Relaxed structures: Fm-3m MgO(100) on P42/mnm NiF2(100)

3 cells of MgO(100) on 2 of NiF2(100), with [011] along [001]; the film is strained by +4.0% and +3.3% in the plane and −1.7% along its normal. The learned potential PET-MAD placed the film on the substrate, for up to three pairs of terminations. DFT then relaxed up to 6 Å on each side of the interface, with the rest of the substrate held and the rest of the film rigid, and the same atoms of each slab alone.

The interface (32 F, 27 Mg, 16 Ni and 27 O atoms), relaxed in r2SCAN+rVV10:
102
Lattice="3.0578 0 0 0 9.2369 0 0 0 50.4" pbc="T T F"
F 3.057 1.661 7.061
F 3.057 6.279 7.061
Ni 1.528 2.248 8.038
Ni 1.528 6.866 8.038
F 3.057 3.317 8.888
F 3.057 7.935 8.888
F 1.528 0.944 9.479
F 1.528 5.562 9.479
Ni 3.056 0.002 10.359
Ni 3.056 4.62 10.359
F 1.528 3.695 11.245
F 1.528 8.313 11.245
F 0 1.394 11.754
F 0 6.013 11.754
Ni 1.529 2.309 12.647
Ni 1.529 6.928 12.647
F 0 3.22 13.558
F 0 7.839 13.558
F 1.529 0.911 14.045
F 1.529 5.529 14.045
Ni 0 0 14.956
Ni 0 4.618 14.956
F 1.529 3.707 15.867
F 1.529 8.326 15.867
F 0 1.398 16.354
F 0 6.017 16.354
Ni 1.529 2.309 17.265
Ni 1.529 6.928 17.265
F 0 3.22 18.176
F 0 7.839 18.176
F 1.529 0.911 18.663
F 1.529 5.529 18.663
Ni 0 0 19.574
Ni 0 4.618 19.574
F 1.529 3.669 20.48
F 1.529 8.346 20.492
F 0.001 6.043 20.925
F 0.001 1.343 21.068
Ni 1.531 2.316 21.9
Ni 1.53 6.92 21.906
F 0.002 3.098 22.823
F 0.001 7.859 22.798
F 1.531 5.349 23.117
Ni 0.002 4.613 24.252
F 1.53 0.377 24.733
Ni 0.001 8.303 24.816
F 1.531 3.618 24.925
F 1.53 6.986 24.909
Mg 1.53 0.709 26.819
O 0.002 5.198 26.751
O 0.002 8.319 26.802
O 0.002 2.126 26.938
Mg 1.531 3.591 26.882
Mg 1.531 6.665 26.851
O 1.531 0.569 28.923
Mg 0.002 2.114 28.94
O 1.531 3.693 28.932
Mg 0.002 5.191 28.909
O 1.531 6.738 28.884
Mg 0.002 8.307 28.889
Mg 1.531 0.577 30.977
O 0.002 2.127 30.981
Mg 1.531 3.673 30.982
O 0.002 5.213 30.974
Mg 1.531 6.747 30.968
O 0.002 8.277 30.968
O 1.531 0.587 33.034
Mg 0.002 2.127 33.034
O 1.531 3.666 33.034
Mg 0.002 5.205 33.034
O 1.531 6.745 33.034
Mg 0.002 8.284 33.034
Mg 1.531 0.587 35.091
O 0.002 2.127 35.091
Mg 1.531 3.666 35.091
O 0.002 5.205 35.091
Mg 1.531 6.745 35.091
O 0.002 8.284 35.091
O 1.531 0.587 37.147
Mg 0.002 2.127 37.147
O 1.531 3.666 37.147
Mg 0.002 5.205 37.147
O 1.531 6.745 37.147
Mg 0.002 8.284 37.147
Mg 1.527 0.587 39.207
O 0 2.126 39.193
Mg 1.527 3.666 39.207
O 0 5.205 39.193
Mg 1.527 6.745 39.207
O 0 8.284 39.193
O 1.528 0.586 41.248
O 1.528 3.665 41.248
O 1.528 6.744 41.248
Mg 0.002 2.128 41.266
Mg 0.002 5.207 41.266
Mg 0.002 8.286 41.266
Mg 1.529 0.587 43.313
O 0.001 2.126 43.338
Mg 1.529 3.666 43.313
O 0.001 5.205 43.338
Mg 1.529 6.745 43.313
O 0.001 8.284 43.338

The strained slab of Fm-3m MgO(100) alone (27 Mg and 27 O atoms), relaxed in r2SCAN+rVV10:
54
Lattice="3.0578 0 0 0 9.2369 0 0 0 30.24" pbc="T T F"
Mg 1.533 0.588 6.907
O 0.004 2.127 6.862
Mg 1.533 3.667 6.907
O 0.004 5.206 6.862
Mg 1.533 6.746 6.907
O 0.004 8.285 6.862
O 1.533 0.588 8.949
Mg 0.004 2.127 8.941
O 1.533 3.667 8.949
Mg 0.004 5.206 8.941
O 1.533 6.746 8.949
Mg 0.004 8.285 8.941
Mg 1.533 0.588 11.006
O 0.004 2.127 11.004
Mg 1.533 3.667 11.006
O 0.004 5.206 11.004
Mg 1.533 6.746 11.006
O 0.004 8.285 11.004
O 1.533 0.588 13.064
Mg 0.004 2.127 13.064
O 1.533 3.667 13.064
Mg 0.004 5.206 13.064
O 1.533 6.746 13.064
Mg 0.004 8.285 13.064
Mg 1.533 0.588 15.12
O 0.004 2.127 15.12
Mg 1.533 3.667 15.12
O 0.004 5.206 15.12
Mg 1.533 6.746 15.12
O 0.004 8.285 15.12
O 1.533 0.588 17.176
Mg 0.004 2.127 17.176
O 1.533 3.667 17.176
Mg 0.004 5.206 17.176
O 1.533 6.746 17.176
Mg 0.004 8.285 17.176
Mg 1.529 0.588 19.236
O 0.003 2.127 19.222
Mg 1.529 3.667 19.236
O 0.003 5.205 19.222
Mg 1.529 6.746 19.236
O 0.003 8.284 19.222
O 1.53 0.587 21.277
Mg 0.004 2.129 21.295
O 1.53 3.666 21.277
Mg 0.004 5.208 21.295
O 1.53 6.745 21.277
Mg 0.004 8.287 21.295
Mg 1.531 0.588 23.343
Mg 1.531 3.667 23.343
Mg 1.531 6.746 23.343
O 0.003 2.127 23.367
O 0.003 5.206 23.367
O 0.003 8.285 23.367
